Relaxed point defects in Y6Pt7Cu (R-3)

Each is one defect in a periodic cell, named by the atoms that it adds and removes. Nearby atoms may have rearranged, and its site needn't be the most stable one. Unless it was free, the lattice is the bulk crystal's, which may come from another functional.

One interstitial He atom (CuHePt7Y6), relaxed in r2SCAN with the lattice free:
15
Lattice="-0.1052 0.0118 5.8475 0.2671 -7.4756 -9.7618 6.8487 3.6289 -9.8603" pbc="T T T"
Pt 7.102 -3.789 -19.454
He 5.894 -3.424 -16.426
Y 5.985 -1.367 -12.487
Pt 5.747 -0.662 -9.574
Y 4.132 -3.251 -9.106
Pt 2.156 -5.206 -8.063
Pt 3.379 -3.161 -6.223
Pt 4.587 1.421 -5.698
Y 1.765 -5.446 -5.168
Y 2.91 -0.554 -4.904
Pt 1.067 -2.804 -4.071
Y 4.861 1.832 -2.68
Pt 3.17 -0.552 -1.96
Y 0.756 -2.357 -1.238
Cu 0.813 -0.135 2.614
